Relaxed structures: Nb5Cr4Fe

Films of Nb5Cr4Fe with (101) faces were cut to different thicknesses. Each has the bulk's composition, and bare surfaces. Indices refer to the conventional cell of the ordered crystal (P4/mmm). On the cubic axes of the simpler crystal in which Cr and Fe aren't told apart, (101) is of the type {510}. The in-plane lattice was held at the bulk's, and all atoms relaxed.

Nb5Cr4Fe (P4/mmm), spin-polarized, relaxed in r2SCAN+rVV10:
{"group": "P4/mmm", "cell": {"a": 3.09, "c": 15.38}, "sites": [["Cr", "2h", 0.5, 0.5, 0.1005], ["Cr", "2h", 0.5, 0.5, 0.3025], ["Fe", "1d", 0.5, 0.5, 0.5], ["Nb", "1a", 0, 0, 0], ["Nb", "2g", 0, 0, 0.202], ["Nb", "2g", 0, 0, 0.4009]]}

The (101) surface of Nb5Cr4Fe (P4/mmm), 6.0 Å film, spin-polarized, relaxed in r2SCAN:
20
Lattice="15.7327 0 0 0 3.0992 0 0 0 18.3967" pbc="T T F"
Cr 0.983 1.55 6.271
Cr 4.29 1.55 6.768
Nb 9.346 0 6.855
Nb 11.984 0 7.313
Nb 14.876 0 7.697
Fe 7.426 1.55 7.813
Nb 2.33 0 8.056
Cr 10.304 1.55 8.603
Nb 5.482 0 8.668
Cr 13.324 1.55 9.07
Cr 0.592 1.55 9.327
Nb 8.434 0 9.728
Cr 3.612 1.55 9.793
Nb 11.586 0 10.34
Fe 6.491 1.55 10.584
Nb 14.773 0 10.699
Nb 1.933 0 11.084
Nb 4.571 0 11.542
Cr 9.627 1.55 11.629
Cr 12.933 1.55 12.126

The (101) surface of Nb5Cr4Fe (P4/mmm), 6.0 Å film, spin-polarized, relaxed in PBEsol:
20
Lattice="15.5704 0 0 0 3.0544 0 0 0 18.3967" pbc="T T F"
Cr 1.085 1.527 6.42
Cr 4.141 1.527 6.77
Nb 9.036 0 6.973
Nb 11.93 0 7.399
Nb 14.836 0 7.687
Nb 2.36 0 8.035
Fe 7.451 1.527 7.973
Nb 5.458 0 8.536
Cr 10.171 1.527 8.646
Cr 13.171 1.527 9.052
Cr 0.602 1.527 9.345
Cr 3.602 1.527 9.751
Nb 8.315 0 9.86
Nb 11.413 0 10.362
Fe 6.322 1.527 10.424
Nb 14.507 0 10.71
Nb 1.843 0 10.997
Nb 4.736 0 11.423
Cr 9.632 1.527 11.626
Cr 12.688 1.527 11.977

The (101) surface of Nb5Cr4Fe (P4/mmm), 6.0 Å film, spin-polarized, relaxed in r2SCAN+rVV10:
20
Lattice="15.6871 0 0 0 3.0902 0 0 0 18.3967" pbc="T T F"
Cr 0.99 1.545 6.271
Cr 4.284 1.545 6.764
Nb 9.306 0 6.857
Nb 11.96 0 7.32
Nb 14.841 0 7.699
Fe 7.404 1.545 7.815
Nb 2.332 0 8.056
Cr 10.27 1.545 8.604
Nb 5.468 0 8.666
Cr 13.283 1.545 9.07
Cr 0.593 1.545 9.326
Nb 8.408 0 9.731
Cr 3.606 1.545 9.792
Nb 11.545 0 10.34
Fe 6.472 1.545 10.582
Nb 14.722 0 10.697
Nb 1.916 0 11.077
Nb 4.57 0 11.539
Cr 9.593 1.545 11.633
Cr 12.886 1.545 12.126

The (101) surface of Nb5Cr4Fe (P4/mmm), 9.0 Å film, spin-polarized, relaxed in r2SCAN:
30
Lattice="15.7327 0 0 0 3.0992 0 0 0 21.3918" pbc="T T F"
Cr 1.122 1.55 6.395
Nb 9.286 0 6.692
Cr 4.343 1.55 6.925
Nb 11.988 0 7.132
Nb 14.912 0 7.679
Fe 7.371 1.55 7.744
Nb 2.411 0 8.198
Cr 10.297 1.55 8.388
Nb 5.511 0 8.806
Cr 13.267 1.55 8.898
Cr 0.563 1.55 9.365
Nb 8.5 0 9.59
Cr 3.64 1.55 9.942
Nb 11.519 0 10.187
Nb 14.522 0 10.696
Fe 6.655 1.55 10.696
Nb 1.792 0 11.204
Cr 9.671 1.55 11.45
Nb 4.811 0 11.802
Cr 12.748 1.55 12.027
Cr 0.044 1.55 12.494
Nb 7.8 0 12.586
Cr 3.014 1.55 13.004
Nb 10.9 0 13.194
Fe 5.94 1.55 13.648
Nb 14.132 0 13.713
Nb 1.323 0 14.26
Cr 8.968 1.55 14.467
Nb 4.025 0 14.7
Cr 12.189 1.55 14.997

The (101) surface of Nb5Cr4Fe (P4/mmm), 9.0 Å film, spin-polarized, relaxed in PBEsol (doubtful):
30
Lattice="15.5704 0 0 0 3.0544 0 0 0 21.3918" pbc="T T F"
Cr 1.261 1.527 6.565
Nb 8.863 0 6.771
Cr 4.331 1.527 7.016
Nb 11.945 0 7.306
Nb 14.958 0 7.668
Fe 7.369 1.527 7.859
Nb 2.456 0 8.204
Cr 10.166 1.527 8.391
Nb 5.508 0 8.798
Cr 13.141 1.527 8.901
Cr 0.566 1.527 9.377
Nb 8.415 0 9.653
Cr 3.66 1.527 9.921
Nb 11.367 0 10.226
Nb 14.372 0 10.696
Fe 6.587 1.527 10.696
Nb 1.807 0 11.166
Cr 9.514 1.527 11.471
Nb 4.759 0 11.739
Cr 12.607 1.527 12.014
Cr 0.033 1.527 12.49
Nb 7.665 0 12.594
Cr 3.008 1.527 13.001
Nb 10.717 0 13.188
Fe 5.805 1.527 13.533
Nb 13.786 0 13.724
Nb 1.228 0 14.086
Cr 8.843 1.527 14.375
Nb 4.311 0 14.621
Cr 11.913 1.527 14.826

The (101) surface of Nb5Cr4Fe (P4/mmm), 9.0 Å film, spin-polarized, relaxed in r2SCAN+rVV10:
30
Lattice="15.6871 0 0 0 3.0902 0 0 0 21.3918" pbc="T T F"
Cr 1.116 1.545 6.404
Nb 9.246 0 6.692
Cr 4.329 1.545 6.927
Nb 11.949 0 7.128
Nb 14.861 0 7.681
Fe 7.343 1.545 7.748
Nb 2.402 0 8.205
Cr 10.261 1.545 8.388
Nb 5.492 0 8.812
Cr 13.225 1.545 8.901
Cr 0.559 1.545 9.37
Nb 8.473 0 9.592
Cr 3.63 1.545 9.947
Nb 11.483 0 10.185
Nb 14.48 0 10.696
Fe 6.636 1.545 10.696
Nb 1.789 0 11.206
Cr 9.643 1.545 11.445
Nb 4.8 0 11.8
Cr 12.713 1.545 12.022
Cr 0.048 1.545 12.491
Nb 7.781 0 12.58
Cr 3.012 1.545 13.004
Nb 10.871 0 13.187
Fe 5.929 1.545 13.643
Nb 14.098 0 13.711
Nb 1.324 0 14.263
Cr 8.943 1.545 14.464
Nb 4.026 0 14.7
Cr 12.157 1.545 14.988

The (101) surface of Nb5Cr4Fe (P4/mmm), 12.0 Å film, spin-polarized, relaxed in r2SCAN:
40
Lattice="15.7327 0 0 0 3.0992 0 0 0 24.3869" pbc="T T F"
Cr 1.143 1.55 6.428
Nb 9.261 0 6.62
Cr 4.344 1.55 6.947
Nb 11.955 0 7.054
Nb 14.906 0 7.64
Fe 7.341 1.55 7.691
Nb 2.427 0 8.219
Cr 10.291 1.55 8.3
Nb 5.51 0 8.834
Cr 13.273 1.55 8.85
Cr 0.568 1.55 9.387
Nb 8.494 0 9.536
Cr 3.661 1.55 9.987
Nb 11.497 0 10.119
Nb 14.513 0 10.665
Fe 6.656 1.55 10.69
Nb 1.834 0 11.236
Cr 9.663 1.55 11.359
Nb 4.842 0 11.85
Cr 12.704 1.55 11.942
Cr 0.002 1.55 12.445
Nb 7.864 0 12.537
Cr 3.043 1.55 13.028
Nb 10.872 0 13.15
Nb 13.925 0 13.722
Fe 6.049 1.55 13.697
Nb 1.209 0 14.268
Cr 9.044 1.55 14.4
Nb 4.212 0 14.851
Cr 12.138 1.55 15
Cr 15.165 1.55 15.536
Nb 7.195 0 15.553
Cr 2.415 1.55 16.087
Nb 10.279 0 16.168
Nb 13.533 0 16.747
Fe 5.364 1.55 16.695
Nb 0.751 0 17.333
Cr 8.361 1.55 17.44
Nb 3.444 0 17.767
Cr 11.562 1.55 17.959

The (101) surface of Nb5Cr4Fe (P4/mmm), 12.0 Å film, spin-polarized, relaxed in PBEsol:
40
Lattice="15.5704 0 0 0 3.0544 0 0 0 24.3869" pbc="T T F"
Cr 1.307 1.527 6.591
Nb 8.826 0 6.744
Cr 4.365 1.527 7.096
Nb 11.946 0 7.256
Nb 14.99 0 7.652
Fe 7.356 1.527 7.85
Nb 2.478 0 8.239
Cr 10.17 1.527 8.339
Cr 13.147 1.527 8.849
Nb 5.516 0 8.871
Cr 0.581 1.527 9.38
Nb 8.428 0 9.631
Cr 3.676 1.527 9.998
Nb 11.373 0 10.182
Nb 14.37 0 10.674
Fe 6.581 1.527 10.742
Nb 1.808 0 11.202
Cr 9.564 1.527 11.412
Nb 4.794 0 11.823
Cr 12.586 1.527 11.948
Cr 15.559 1.527 12.439
Nb 7.781 0 12.564
Cr 3.011 1.527 12.975
Nb 10.766 0 13.185
Fe 5.993 1.527 13.645
Nb 13.775 0 13.713
Nb 1.202 0 14.205
Cr 8.899 1.527 14.389
Nb 4.147 0 14.756
Cr 11.993 1.527 15.006
Nb 7.059 0 15.516
Cr 14.997 1.527 15.538
Cr 2.405 1.527 16.048
Nb 10.096 0 16.148
Fe 5.219 1.527 16.537
Nb 13.155 0 16.735
Nb 0.629 0 17.131
Cr 8.209 1.527 17.291
Nb 3.748 0 17.643
Cr 11.267 1.527 17.796

The (101) surface of Nb5Cr4Fe (P4/mmm), 12.0 Å film, spin-polarized, relaxed in r2SCAN+rVV10:
40
Lattice="15.6871 0 0 0 3.0902 0 0 0 24.3869" pbc="T T F"
Cr 1.145 1.545 6.435
Nb 9.225 0 6.629
Cr 4.333 1.545 6.956
Nb 11.929 0 7.064
Nb 14.866 0 7.648
Fe 7.316 1.545 7.699
Nb 2.419 0 8.228
Cr 10.258 1.545 8.308
Nb 5.492 0 8.845
Cr 13.233 1.545 8.858
Cr 0.566 1.545 9.393
Nb 8.468 0 9.542
Cr 3.652 1.545 9.994
Nb 11.462 0 10.123
Nb 14.471 0 10.668
Fe 6.637 1.545 10.695
Nb 1.828 0 11.239
Cr 9.634 1.545 11.359
Nb 4.829 0 11.851
Cr 12.667 1.545 11.942
Cr 0.002 1.545 12.445
Nb 7.84 0 12.536
Cr 3.035 1.545 13.028
Nb 10.841 0 13.148
Nb 13.885 0 13.719
Fe 6.032 1.545 13.692
Nb 1.207 0 14.264
Cr 9.017 1.545 14.392
Nb 4.201 0 14.845
Cr 12.102 1.545 14.994
Nb 7.176 0 15.542
Cr 15.123 1.545 15.529
Cr 2.411 1.545 16.079
Nb 10.249 0 16.158
Nb 13.49 0 16.739
Fe 5.353 1.545 16.688
Nb 0.74 0 17.323
Cr 8.335 1.545 17.431
Nb 3.444 0 17.758
Cr 11.523 1.545 17.952
